Relaxed structures from a DFT study of PF3 adsorbed on Ru(0001) precovered with 3.8 N per nm²

They can include metastable forms and reference structures, such as a clean host or a free molecule. Learned potentials proposed many of the starting structures, and made any amorphous part.

A slab (N6Ru100), relaxed in rev-vdW-DF2 with the first 50 atoms held:
106
Lattice="13.5531 0 0 -6.7765 11.7373 0 0 0 22.5" pbc="T T F"
Ru 0 1.565 6
Ru 2.711 1.565 6
Ru 5.421 1.565 6
Ru 8.132 1.565 6
Ru 10.842 1.565 6
Ru -1.355 3.912 6
Ru 1.355 3.912 6
Ru 4.066 3.912 6
Ru 6.777 3.912 6
Ru 9.487 3.912 6
Ru -2.711 6.26 6
Ru 0 6.26 6
Ru 2.711 6.26 6
Ru 5.421 6.26 6
Ru 8.132 6.26 6
Ru -4.066 8.607 6
Ru -1.355 8.607 6
Ru 1.355 8.607 6
Ru 4.066 8.607 6
Ru 6.776 8.607 6
Ru -5.421 10.955 6
Ru -2.711 10.955 6
Ru 0 10.955 6
Ru 2.711 10.955 6
Ru 5.421 10.955 6
Ru 1.355 0.782 8.138
Ru 4.066 0.782 8.138
Ru 6.777 0.782 8.138
Ru 9.487 0.782 8.138
Ru 12.198 0.782 8.138
Ru 0 3.13 8.138
Ru 2.711 3.13 8.138
Ru 5.421 3.13 8.138
Ru 8.132 3.13 8.138
Ru 10.843 3.13 8.138
Ru -1.355 5.477 8.138
Ru 1.355 5.477 8.138
Ru 4.066 5.477 8.138
Ru 6.777 5.477 8.138
Ru 9.487 5.477 8.138
Ru -2.711 7.825 8.138
Ru 0 7.825 8.138
Ru 2.711 7.825 8.138
Ru 5.421 7.825 8.138
Ru 8.132 7.825 8.138
Ru -4.066 10.172 8.138
Ru -1.355 10.172 8.138
Ru 1.355 10.172 8.138
Ru 4.066 10.172 8.138
Ru 6.777 10.172 8.138
Ru 0.004 1.564 10.247
Ru 8.131 1.565 10.246
Ru 0.007 6.256 10.223
Ru 8.128 6.255 10.225
Ru 4.069 8.604 10.247
Ru -2.708 10.96 10.225
Ru 2.716 1.556 10.3
Ru 5.417 1.556 10.301
Ru 10.845 1.558 10.302
Ru -1.345 3.917 10.296
Ru 1.354 3.921 10.3
Ru 4.067 3.912 10.265
Ru 6.782 3.921 10.301
Ru 9.48 3.917 10.296
Ru -2.71 6.246 10.312
Ru 2.703 6.257 10.3
Ru 5.432 6.259 10.3
Ru -4.075 8.613 10.311
Ru -1.343 8.613 10.312
Ru 1.356 8.596 10.296
Ru 6.779 8.593 10.297
Ru -5.408 10.96 10.297
Ru -0.008 10.959 10.296
Ru 2.718 10.956 10.302
Ru 5.418 10.957 10.301
Ru 2.769 3.16 12.336
Ru 5.369 3.16 12.335
Ru 10.844 3.191 12.335
Ru 4.069 5.412 12.336
Ru -2.71 7.824 12.33
Ru 1.303 10.14 12.335
Ru 6.833 10.14 12.335
Ru 9.555 0.744 12.401
Ru 12.137 0.744 12.399
Ru 1.383 0.767 12.398
Ru 6.755 0.768 12.396
Ru 4.067 0.85 12.425
Ru 0.001 3.158 12.395
Ru 8.134 3.156 12.396
Ru -1.41 5.432 12.413
Ru 1.419 5.441 12.426
Ru 6.718 5.442 12.425
Ru 9.55 5.429 12.412
Ru 2.687 7.81 12.395
Ru 5.448 7.809 12.398
Ru 0.012 7.894 12.413
Ru 8.125 7.896 12.413
Ru -4.131 10.142 12.413
Ru -1.282 10.142 12.412
Ru 4.069 10.244 12.398
N -0.011 1.558 13.432
N 8.149 1.555 13.434
N -0.001 6.26 13.433
N 8.139 6.26 13.43
N 4.067 8.62 13.432
N -2.707 10.949 13.429

A slab (N6Ru100), relaxed in rev-vdW-DF2 with the first 50 atoms held:
106
Lattice="13.5531 0 0 -6.7765 11.7373 0 0 0 22.5" pbc="T T F"
Ru 0 1.565 6
Ru 2.711 1.565 6
Ru 5.421 1.565 6
Ru 8.132 1.565 6
Ru 10.842 1.565 6
Ru -1.355 3.912 6
Ru 1.355 3.912 6
Ru 4.066 3.912 6
Ru 6.777 3.912 6
Ru 9.487 3.912 6
Ru -2.711 6.26 6
Ru 0 6.26 6
Ru 2.711 6.26 6
Ru 5.421 6.26 6
Ru 8.132 6.26 6
Ru -4.066 8.607 6
Ru -1.355 8.607 6
Ru 1.355 8.607 6
Ru 4.066 8.607 6
Ru 6.776 8.607 6
Ru -5.421 10.955 6
Ru -2.711 10.955 6
Ru 0 10.955 6
Ru 2.711 10.955 6
Ru 5.421 10.955 6
Ru 1.355 0.782 8.138
Ru 4.066 0.782 8.138
Ru 6.777 0.782 8.138
Ru 9.487 0.782 8.138
Ru 12.198 0.782 8.138
Ru 0 3.13 8.138
Ru 2.711 3.13 8.138
Ru 5.421 3.13 8.138
Ru 8.132 3.13 8.138
Ru 10.843 3.13 8.138
Ru -1.355 5.477 8.138
Ru 1.355 5.477 8.138
Ru 4.066 5.477 8.138
Ru 6.777 5.477 8.138
Ru 9.487 5.477 8.138
Ru -2.711 7.825 8.138
Ru 0 7.825 8.138
Ru 2.711 7.825 8.138
Ru 5.421 7.825 8.138
Ru 8.132 7.825 8.138
Ru -4.066 10.172 8.138
Ru -1.355 10.172 8.138
Ru 1.355 10.172 8.138
Ru 4.066 10.172 8.138
Ru 6.777 10.172 8.138
Ru 0.001 1.564 10.223
Ru 4.067 3.907 10.238
Ru 9.491 3.91 10.239
Ru 1.354 8.608 10.225
Ru 6.781 8.609 10.238
Ru -2.709 10.954 10.249
Ru 2.708 1.567 10.313
Ru 5.422 1.569 10.293
Ru 8.135 1.569 10.279
Ru 10.85 1.567 10.302
Ru -1.354 3.904 10.302
Ru 1.355 3.898 10.301
Ru 6.777 3.895 10.309
Ru -2.713 6.255 10.279
Ru 0.004 6.276 10.284
Ru 2.718 6.266 10.305
Ru 5.412 6.265 10.304
Ru 8.147 6.268 10.309
Ru -4.069 8.605 10.293
Ru -1.346 8.604 10.296
Ru 4.064 8.598 10.305
Ru 0.008 10.949 10.296
Ru 2.699 10.944 10.284
Ru -5.425 10.956 10.313
Ru 5.433 10.963 10.301
Ru 9.488 0.71 12.339
Ru 6.837 0.814 12.344
Ru 1.305 5.445 12.332
Ru -1.293 5.513 12.339
Ru 6.777 5.477 12.327
Ru -2.708 7.757 12.344
Ru 4.068 10.232 12.332
Ru 12.124 0.744 12.415
Ru 1.365 0.777 12.406
Ru 4.065 0.813 12.395
Ru 2.704 3.125 12.407
Ru 5.486 3.081 12.413
Ru 8.066 3.085 12.403
Ru 10.854 3.123 12.402
Ru -0.004 3.213 12.415
Ru 4.069 5.554 12.402
Ru 9.493 5.557 12.403
Ru -0.067 7.791 12.415
Ru 2.758 7.797 12.407
Ru 5.357 7.784 12.402
Ru 8.207 7.793 12.413
Ru -4.093 10.158 12.395
Ru -1.321 10.153 12.39
Ru 1.351 10.247 12.415
Ru 6.778 10.181 12.407
N -0.033 1.584 13.436
N 4.094 3.928 13.44
N 9.461 3.927 13.423
N 1.345 8.613 13.428
N 6.777 8.575 13.44
N -2.7 10.949 13.435

A slab (N6Ru100), relaxed in rev-vdW-DF2 with the first 50 atoms held:
106
Lattice="13.5531 0 0 -6.7765 11.7373 0 0 0 22.5" pbc="T T F"
Ru 0 1.565 6
Ru 2.711 1.565 6
Ru 5.421 1.565 6
Ru 8.132 1.565 6
Ru 10.842 1.565 6
Ru -1.355 3.912 6
Ru 1.355 3.912 6
Ru 4.066 3.912 6
Ru 6.777 3.912 6
Ru 9.487 3.912 6
Ru -2.711 6.26 6
Ru 0 6.26 6
Ru 2.711 6.26 6
Ru 5.421 6.26 6
Ru 8.132 6.26 6
Ru -4.066 8.607 6
Ru -1.355 8.607 6
Ru 1.355 8.607 6
Ru 4.066 8.607 6
Ru 6.776 8.607 6
Ru -5.421 10.955 6
Ru -2.711 10.955 6
Ru 0 10.955 6
Ru 2.711 10.955 6
Ru 5.421 10.955 6
Ru 1.355 0.782 8.138
Ru 4.066 0.782 8.138
Ru 6.777 0.782 8.138
Ru 9.487 0.782 8.138
Ru 12.198 0.782 8.138
Ru 0 3.13 8.138
Ru 2.711 3.13 8.138
Ru 5.421 3.13 8.138
Ru 8.132 3.13 8.138
Ru 10.843 3.13 8.138
Ru -1.355 5.477 8.138
Ru 1.355 5.477 8.138
Ru 4.066 5.477 8.138
Ru 6.777 5.477 8.138
Ru 9.487 5.477 8.138
Ru -2.711 7.825 8.138
Ru 0 7.825 8.138
Ru 2.711 7.825 8.138
Ru 5.421 7.825 8.138
Ru 8.132 7.825 8.138
Ru -4.066 10.172 8.138
Ru -1.355 10.172 8.138
Ru 1.355 10.172 8.138
Ru 4.066 10.172 8.138
Ru 6.777 10.172 8.138
Ru 8.131 1.564 10.248
Ru 8.131 6.257 10.219
Ru 4.067 8.602 10.24
Ru -2.709 10.956 10.226
Ru -0.001 1.579 10.263
Ru 2.713 1.561 10.316
Ru 5.415 1.556 10.296
Ru 10.843 1.56 10.296
Ru -1.333 3.904 10.295
Ru 1.341 3.913 10.253
Ru 4.061 3.909 10.272
Ru 6.786 3.919 10.297
Ru 9.478 3.917 10.3
Ru -2.721 6.251 10.289
Ru 0.005 6.26 10.273
Ru 2.707 6.263 10.306
Ru 5.439 6.266 10.304
Ru -4.065 8.605 10.305
Ru -1.349 8.62 10.287
Ru 1.361 8.596 10.276
Ru 6.779 8.593 10.301
Ru -5.408 10.95 10.289
Ru -0.011 10.959 10.302
Ru 2.717 10.954 10.3
Ru 5.422 10.952 10.303
Ru 5.374 3.157 12.337
Ru 10.862 3.194 12.337
Ru 4.129 5.442 12.33
Ru -1.402 5.5 12.34
Ru -2.65 7.794 12.327
Ru 0.003 7.823 12.35
Ru 1.301 10.135 12.33
Ru 6.841 10.134 12.339
Ru 1.371 0.733 12.401
Ru 9.556 0.736 12.396
Ru 12.128 0.732 12.396
Ru 4.077 0.838 12.423
Ru 6.755 0.769 12.396
Ru 2.81 3.116 12.406
Ru 8.138 3.15 12.396
Ru 6.723 5.438 12.418
Ru 9.568 5.427 12.411
Ru 1.358 5.56 12.405
Ru 2.638 7.793 12.404
Ru 5.441 7.811 12.403
Ru 8.133 7.88 12.408
Ru -4.122 10.135 12.41
Ru -1.275 10.127 12.417
Ru 4.064 10.229 12.399
Ru -0.025 3.152 12.491
N 8.153 1.548 13.434
N 8.149 6.245 13.425
N 4.044 8.607 13.432
N -2.698 10.932 13.43
N -0.025 1.451 13.466
N 1.456 3.991 13.455

A slab (N6Ru100), relaxed in rev-vdW-DF2 with the first 50 atoms held:
106
Lattice="13.5531 0 0 -6.7765 11.7373 0 0 0 22.5" pbc="T T F"
Ru 0 1.565 6
Ru 2.711 1.565 6
Ru 5.421 1.565 6
Ru 8.132 1.565 6
Ru 10.842 1.565 6
Ru -1.355 3.912 6
Ru 1.355 3.912 6
Ru 4.066 3.912 6
Ru 6.777 3.912 6
Ru 9.487 3.912 6
Ru -2.711 6.26 6
Ru 0 6.26 6
Ru 2.711 6.26 6
Ru 5.421 6.26 6
Ru 8.132 6.26 6
Ru -4.066 8.607 6
Ru -1.355 8.607 6
Ru 1.355 8.607 6
Ru 4.066 8.607 6
Ru 6.776 8.607 6
Ru -5.421 10.955 6
Ru -2.711 10.955 6
Ru 0 10.955 6
Ru 2.711 10.955 6
Ru 5.421 10.955 6
Ru 1.355 0.782 8.138
Ru 4.066 0.782 8.138
Ru 6.777 0.782 8.138
Ru 9.487 0.782 8.138
Ru 12.198 0.782 8.138
Ru 0 3.13 8.138
Ru 2.711 3.13 8.138
Ru 5.421 3.13 8.138
Ru 8.132 3.13 8.138
Ru 10.843 3.13 8.138
Ru -1.355 5.477 8.138
Ru 1.355 5.477 8.138
Ru 4.066 5.477 8.138
Ru 6.777 5.477 8.138
Ru 9.487 5.477 8.138
Ru -2.711 7.825 8.138
Ru 0 7.825 8.138
Ru 2.711 7.825 8.138
Ru 5.421 7.825 8.138
Ru 8.132 7.825 8.138
Ru -4.066 10.172 8.138
Ru -1.355 10.172 8.138
Ru 1.355 10.172 8.138
Ru 4.066 10.172 8.138
Ru 6.777 10.172 8.138
Ru 2.714 1.56 10.231
Ru 9.488 3.913 10.22
Ru -0.003 6.259 10.242
Ru 6.764 8.61 10.247
Ru 2.711 10.955 10.249
Ru 0.012 1.558 10.281
Ru 5.408 1.555 10.287
Ru 8.141 1.566 10.297
Ru 10.84 1.573 10.3
Ru -1.368 3.918 10.303
Ru 1.364 3.912 10.302
Ru 4.061 3.908 10.301
Ru 6.795 3.908 10.293
Ru 2.707 6.249 10.299
Ru -2.714 6.25 10.297
Ru 5.42 6.269 10.263
Ru 8.135 6.255 10.315
Ru -4.069 8.605 10.275
Ru -1.344 8.605 10.281
Ru 1.345 8.61 10.311
Ru 4.089 8.609 10.322
Ru 0.002 10.946 10.275
Ru 5.426 10.95 10.286
Ru -5.424 10.957 10.302
Ru -2.702 10.965 10.287
Ru 6.725 0.806 12.337
Ru 12.257 0.815 12.344
Ru -0.057 3.101 12.33
Ru 5.48 3.095 12.33
Ru 2.723 7.821 12.336
Ru -2.759 7.853 12.336
Ru -4.005 10.141 12.323
Ru 1.296 0.748 12.405
Ru 4.143 0.733 12.415
Ru 9.487 0.8 12.396
Ru 8.072 3.08 12.416
Ru 10.914 3.087 12.421
Ru 2.713 3.17 12.402
Ru 1.423 5.434 12.401
Ru 3.991 5.421 12.395
Ru 6.79 5.428 12.403
Ru -1.37 5.472 12.4
Ru 9.499 5.54 12.422
Ru 8.234 7.811 12.405
Ru -0.003 7.896 12.412
Ru 1.277 10.13 12.403
Ru -1.35 10.165 12.352
Ru 4.1 10.155 12.396
Ru 6.78 10.252 12.411
Ru 5.403 7.841 12.486
N 2.722 1.54 13.423
N 9.489 3.895 13.431
N 0.019 6.266 13.431
N 2.695 10.934 13.427
N 5.393 6.142 13.468
N 6.884 8.681 13.462

A slab (F3N6PRu100), relaxed in rev-vdW-DF2 with the first 50 atoms held:
110
Lattice="13.5531 0 0 -6.7765 11.7373 0 0 0 22.5" pbc="T T F"
Ru 0 1.565 6
Ru 2.711 1.565 6
Ru 5.421 1.565 6
Ru 8.132 1.565 6
Ru 10.842 1.565 6
Ru -1.355 3.912 6
Ru 1.355 3.912 6
Ru 4.066 3.912 6
Ru 6.777 3.912 6
Ru 9.487 3.912 6
Ru -2.711 6.26 6
Ru 0 6.26 6
Ru 2.711 6.26 6
Ru 5.421 6.26 6
Ru 8.132 6.26 6
Ru -4.066 8.607 6
Ru -1.355 8.607 6
Ru 1.355 8.607 6
Ru 4.066 8.607 6
Ru 6.776 8.607 6
Ru -5.421 10.955 6
Ru -2.711 10.955 6
Ru 0 10.955 6
Ru 2.711 10.955 6
Ru 5.421 10.955 6
Ru 1.355 0.782 8.138
Ru 4.066 0.782 8.138
Ru 6.777 0.782 8.138
Ru 9.487 0.782 8.138
Ru 12.198 0.782 8.138
Ru 0 3.13 8.138
Ru 2.711 3.13 8.138
Ru 5.421 3.13 8.138
Ru 8.132 3.13 8.138
Ru 10.843 3.13 8.138
Ru -1.355 5.477 8.138
Ru 1.355 5.477 8.138
Ru 4.066 5.477 8.138
Ru 6.777 5.477 8.138
Ru 9.487 5.477 8.138
Ru -2.711 7.825 8.138
Ru 0 7.825 8.138
Ru 2.711 7.825 8.138
Ru 5.421 7.825 8.138
Ru 8.132 7.825 8.138
Ru -4.066 10.172 8.138
Ru -1.355 10.172 8.138
Ru 1.355 10.172 8.138
Ru 4.066 10.172 8.138
Ru 6.777 10.172 8.138
Ru 0.009 1.569 10.247
Ru 4.063 3.908 10.224
Ru 9.5 3.905 10.232
Ru 0.002 6.26 10.245
Ru 6.779 8.619 10.234
Ru -2.708 10.954 10.245
Ru 2.718 10.956 10.244
Ru 2.718 1.567 10.308
Ru 5.412 1.569 10.297
Ru 8.14 1.566 10.297
Ru 10.839 1.577 10.293
Ru -1.363 3.9 10.296
Ru 1.36 3.915 10.308
Ru 6.776 3.898 10.312
Ru -2.711 6.249 10.293
Ru 2.712 6.245 10.297
Ru 5.411 6.264 10.31
Ru 8.141 6.264 10.309
Ru -4.073 8.61 10.293
Ru -1.347 8.61 10.301
Ru 1.35 8.605 10.299
Ru 4.075 8.611 10.297
Ru -0.001 10.948 10.3
Ru 5.429 10.942 10.294
Ru -5.434 10.951 10.297
Ru 1.324 0.814 12.33
Ru 6.776 0.844 12.339
Ru 0.013 3.082 12.332
Ru 6.778 5.478 12.33
Ru -2.762 7.793 12.334
Ru 2.766 7.79 12.338
Ru 4.069 0.808 12.398
Ru 9.477 0.801 12.387
Ru 2.655 3.097 12.421
Ru 5.483 3.082 12.413
Ru 8.073 3.085 12.411
Ru 10.891 3.114 12.421
Ru -1.379 5.462 12.392
Ru 1.383 5.462 12.4
Ru 4.059 5.547 12.413
Ru 9.498 5.552 12.412
Ru 5.354 7.791 12.411
Ru 8.209 7.791 12.411
Ru 0.001 7.894 12.399
Ru -1.291 10.133 12.402
Ru 1.289 10.131 12.391
Ru -4.089 10.158 12.393
Ru 4.079 10.152 12.391
Ru 6.787 10.217 12.42
Ru 12.251 0.808 12.459
N 4.072 3.912 13.432
N 9.475 3.92 13.434
N -0.003 6.27 13.432
N 6.781 8.589 13.43
N -2.698 10.942 13.434
N 2.676 10.935 13.435
P 12.279 0.833 14.675
F -0.067 1.513 15.436
F 11.112 1.539 15.468
F 5.496 11.209 15.474

A slab (F3N6PRu100), relaxed in rev-vdW-DF2 with the first 50 atoms held:
110
Lattice="13.5531 0 0 -6.7765 11.7373 0 0 0 22.5" pbc="T T F"
Ru 0 1.565 6
Ru 2.711 1.565 6
Ru 5.421 1.565 6
Ru 8.132 1.565 6
Ru 10.842 1.565 6
Ru -1.355 3.912 6
Ru 1.355 3.912 6
Ru 4.066 3.912 6
Ru 6.777 3.912 6
Ru 9.487 3.912 6
Ru -2.711 6.26 6
Ru 0 6.26 6
Ru 2.711 6.26 6
Ru 5.421 6.26 6
Ru 8.132 6.26 6
Ru -4.066 8.607 6
Ru -1.355 8.607 6
Ru 1.355 8.607 6
Ru 4.066 8.607 6
Ru 6.776 8.607 6
Ru -5.421 10.955 6
Ru -2.711 10.955 6
Ru 0 10.955 6
Ru 2.711 10.955 6
Ru 5.421 10.955 6
Ru 1.355 0.782 8.138
Ru 4.066 0.782 8.138
Ru 6.777 0.782 8.138
Ru 9.487 0.782 8.138
Ru 12.198 0.782 8.138
Ru 0 3.13 8.138
Ru 2.711 3.13 8.138
Ru 5.421 3.13 8.138
Ru 8.132 3.13 8.138
Ru 10.843 3.13 8.138
Ru -1.355 5.477 8.138
Ru 1.355 5.477 8.138
Ru 4.066 5.477 8.138
Ru 6.777 5.477 8.138
Ru 9.487 5.477 8.138
Ru -2.711 7.825 8.138
Ru 0 7.825 8.138
Ru 2.711 7.825 8.138
Ru 5.421 7.825 8.138
Ru 8.132 7.825 8.138
Ru -4.066 10.172 8.138
Ru -1.355 10.172 8.138
Ru 1.355 10.172 8.138
Ru 4.066 10.172 8.138
Ru 6.777 10.172 8.138
Ru 8.13 1.566 10.245
Ru 1.364 3.913 10.233
Ru -2.706 6.258 10.247
Ru 5.421 6.253 10.245
Ru 5.417 10.949 10.224
Ru -2.703 10.958 10.23
Ru 5.418 1.546 10.282
Ru -0.01 1.569 10.308
Ru 2.733 1.577 10.308
Ru 10.847 1.552 10.293
Ru -1.344 3.92 10.297
Ru 4.051 3.917 10.283
Ru 6.787 3.915 10.306
Ru 9.483 3.911 10.302
Ru 0.004 6.25 10.3
Ru 2.709 6.257 10.302
Ru 8.131 6.252 10.303
Ru -4.054 8.609 10.295
Ru -1.357 8.614 10.3
Ru 1.358 8.607 10.268
Ru 4.069 8.617 10.298
Ru 6.772 8.614 10.291
Ru -5.422 10.941 10.309
Ru -0.002 10.95 10.3
Ru 2.722 10.951 10.297
Ru 1.357 0.781 12.327
Ru 10.9 3.097 12.334
Ru 0.06 7.856 12.336
Ru 2.659 7.855 12.34
Ru 8.135 7.887 12.333
Ru 1.358 10.107 12.34
Ru 4.066 0.833 12.411
Ru 6.769 0.763 12.386
Ru 9.522 0.762 12.39
Ru 12.192 0.853 12.413
Ru -0.071 3.097 12.411
Ru 2.76 3.099 12.41
Ru 5.379 3.102 12.444
Ru 8.145 3.197 12.398
Ru 6.846 5.449 12.4
Ru 9.427 5.439 12.399
Ru -1.327 5.462 12.4
Ru 1.355 5.549 12.422
Ru 4.048 5.479 12.389
Ru -2.709 7.854 12.396
Ru 5.424 7.86 12.389
Ru -4.125 10.123 12.411
Ru -1.29 10.133 12.424
Ru 4.01 10.138 12.427
Ru 6.839 10.124 12.412
N 8.158 1.565 13.435
N 1.349 3.91 13.428
N -2.722 6.253 13.431
N 5.439 6.278 13.436
N -2.714 10.946 13.431
N 5.429 10.955 13.432
P 5.361 3.085 14.679
F 5.391 1.707 15.445
F 4.15 3.733 15.454
F 6.523 3.792 15.476

A slab (F3N6PRu100), relaxed in rev-vdW-DF2 with the first 50 atoms held:
110
Lattice="13.5531 0 0 -6.7765 11.7373 0 0 0 22.5" pbc="T T F"
Ru 0 1.565 6
Ru 2.711 1.565 6
Ru 5.421 1.565 6
Ru 8.132 1.565 6
Ru 10.842 1.565 6
Ru -1.355 3.912 6
Ru 1.355 3.912 6
Ru 4.066 3.912 6
Ru 6.777 3.912 6
Ru 9.487 3.912 6
Ru -2.711 6.26 6
Ru 0 6.26 6
Ru 2.711 6.26 6
Ru 5.421 6.26 6
Ru 8.132 6.26 6
Ru -4.066 8.607 6
Ru -1.355 8.607 6
Ru 1.355 8.607 6
Ru 4.066 8.607 6
Ru 6.776 8.607 6
Ru -5.421 10.955 6
Ru -2.711 10.955 6
Ru 0 10.955 6
Ru 2.711 10.955 6
Ru 5.421 10.955 6
Ru 1.355 0.782 8.138
Ru 4.066 0.782 8.138
Ru 6.777 0.782 8.138
Ru 9.487 0.782 8.138
Ru 12.198 0.782 8.138
Ru 0 3.13 8.138
Ru 2.711 3.13 8.138
Ru 5.421 3.13 8.138
Ru 8.132 3.13 8.138
Ru 10.843 3.13 8.138
Ru -1.355 5.477 8.138
Ru 1.355 5.477 8.138
Ru 4.066 5.477 8.138
Ru 6.777 5.477 8.138
Ru 9.487 5.477 8.138
Ru -2.711 7.825 8.138
Ru 0 7.825 8.138
Ru 2.711 7.825 8.138
Ru 5.421 7.825 8.138
Ru 8.132 7.825 8.138
Ru -4.066 10.172 8.138
Ru -1.355 10.172 8.138
Ru 1.355 10.172 8.138
Ru 4.066 10.172 8.138
Ru 6.777 10.172 8.138
Ru 0.001 1.563 10.246
Ru 8.128 1.568 10.243
Ru 4.06 3.917 10.248
Ru 0.007 6.256 10.224
Ru 8.124 6.251 10.234
Ru 4.068 8.607 10.245
Ru -2.707 10.966 10.233
Ru 2.724 1.561 10.296
Ru 5.415 1.552 10.293
Ru 10.849 1.558 10.3
Ru -1.344 3.917 10.297
Ru 1.353 3.914 10.308
Ru 6.785 3.924 10.294
Ru 9.483 3.914 10.296
Ru -2.709 6.246 10.312
Ru 2.709 6.261 10.307
Ru 5.43 6.251 10.296
Ru -4.072 8.611 10.308
Ru -1.342 8.613 10.312
Ru 1.357 8.595 10.297
Ru 6.779 8.595 10.294
Ru -5.409 10.959 10.294
Ru -0.003 10.957 10.296
Ru 2.72 10.953 10.3
Ru 5.417 10.957 10.3
Ru 2.746 3.163 12.331
Ru 10.845 3.192 12.338
Ru 4.057 5.43 12.332
Ru -2.71 7.825 12.329
Ru 1.304 10.138 12.338
Ru 6.832 10.141 12.334
Ru 9.561 0.74 12.393
Ru 12.14 0.744 12.4
Ru 1.385 0.767 12.395
Ru 4.057 0.828 12.418
Ru 6.77 0.763 12.387
Ru 8.144 3.146 12.389
Ru -0.001 3.158 12.396
Ru -1.408 5.433 12.414
Ru 1.416 5.443 12.421
Ru 9.555 5.43 12.411
Ru 6.733 5.463 12.418
Ru 2.687 7.811 12.396
Ru 5.45 7.808 12.394
Ru 0.012 7.894 12.414
Ru 8.127 7.902 12.41
Ru -4.134 10.14 12.411
Ru -1.28 10.139 12.411
Ru 4.071 10.242 12.4
Ru 5.375 3.156 12.458
N 8.174 1.542 13.435
N -0.005 1.555 13.432
N -0.001 6.261 13.434
N 8.15 6.268 13.429
N 4.072 8.617 13.432
N -2.708 10.939 13.431
P 5.287 3.154 14.672
F 3.926 3.493 15.405
F 5.623 1.835 15.47
F 6.212 4.133 15.496

A slab (F3N6PRu100), relaxed in rev-vdW-DF2 with the first 50 atoms held:
110
Lattice="13.5531 0 0 -6.7765 11.7373 0 0 0 22.5" pbc="T T F"
Ru 0 1.565 6
Ru 2.711 1.565 6
Ru 5.421 1.565 6
Ru 8.132 1.565 6
Ru 10.842 1.565 6
Ru -1.355 3.912 6
Ru 1.355 3.912 6
Ru 4.066 3.912 6
Ru 6.777 3.912 6
Ru 9.487 3.912 6
Ru -2.711 6.26 6
Ru 0 6.26 6
Ru 2.711 6.26 6
Ru 5.421 6.26 6
Ru 8.132 6.26 6
Ru -4.066 8.607 6
Ru -1.355 8.607 6
Ru 1.355 8.607 6
Ru 4.066 8.607 6
Ru 6.776 8.607 6
Ru -5.421 10.955 6
Ru -2.711 10.955 6
Ru 0 10.955 6
Ru 2.711 10.955 6
Ru 5.421 10.955 6
Ru 1.355 0.782 8.138
Ru 4.066 0.782 8.138
Ru 6.777 0.782 8.138
Ru 9.487 0.782 8.138
Ru 12.198 0.782 8.138
Ru 0 3.13 8.138
Ru 2.711 3.13 8.138
Ru 5.421 3.13 8.138
Ru 8.132 3.13 8.138
Ru 10.843 3.13 8.138
Ru -1.355 5.477 8.138
Ru 1.355 5.477 8.138
Ru 4.066 5.477 8.138
Ru 6.777 5.477 8.138
Ru 9.487 5.477 8.138
Ru -2.711 7.825 8.138
Ru 0 7.825 8.138
Ru 2.711 7.825 8.138
Ru 5.421 7.825 8.138
Ru 8.132 7.825 8.138
Ru -4.066 10.172 8.138
Ru -1.355 10.172 8.138
Ru 1.355 10.172 8.138
Ru 4.066 10.172 8.138
Ru 6.777 10.172 8.138
Ru -1.357 3.906 10.223
Ru 4.071 3.913 10.239
Ru 4.067 8.613 10.233
Ru -5.425 10.953 10.236
Ru 0.002 10.951 10.237
Ru 0.01 1.573 10.307
Ru 2.7 1.567 10.306
Ru 5.436 1.575 10.309
Ru 8.133 1.556 10.287
Ru 10.838 1.581 10.271
Ru 1.351 3.904 10.306
Ru 6.772 3.909 10.294
Ru 9.5 3.916 10.298
Ru -2.705 6.256 10.295
Ru -0.01 6.25 10.282
Ru 2.722 6.265 10.301
Ru 5.418 6.26 10.313
Ru 8.133 6.258 10.251
Ru -4.063 8.608 10.291
Ru -1.353 8.613 10.277
Ru 1.363 8.609 10.3
Ru 6.781 8.608 10.313
Ru -2.708 10.938 10.307
Ru 5.419 10.931 10.287
Ru 2.719 10.953 10.297
Ru 4.068 0.783 12.327
Ru 9.524 0.821 12.337
Ru 8.135 3.065 12.343
Ru 1.358 5.537 12.331
Ru 0.001 7.754 12.338
Ru -2.65 7.856 12.345
Ru 12.154 0.751 12.435
Ru 1.367 0.856 12.402
Ru 6.782 0.865 12.403
Ru 0.049 3.112 12.408
Ru 2.646 3.09 12.402
Ru 5.495 3.099 12.415
Ru 10.777 3.107 12.41
Ru 4.067 5.487 12.408
Ru 6.75 5.463 12.395
Ru 9.522 5.46 12.392
Ru -1.359 5.563 12.41
Ru 2.631 7.782 12.414
Ru 5.435 7.816 12.404
Ru 8.132 7.854 12.399
Ru -3.993 10.12 12.406
Ru -1.419 10.129 12.403
Ru 1.369 10.166 12.398
Ru 4.048 10.232 12.41
Ru 6.788 10.163 12.397
N -1.369 3.946 13.427
N 4.065 3.882 13.441
N 8.142 6.253 13.437
N 4.032 8.616 13.435
N -5.364 10.961 13.441
N -0.02 10.97 13.422
P 12.079 0.7 14.664
F 10.739 1.077 15.415
F 5.59 11.086 15.426
F -0.503 1.619 15.498
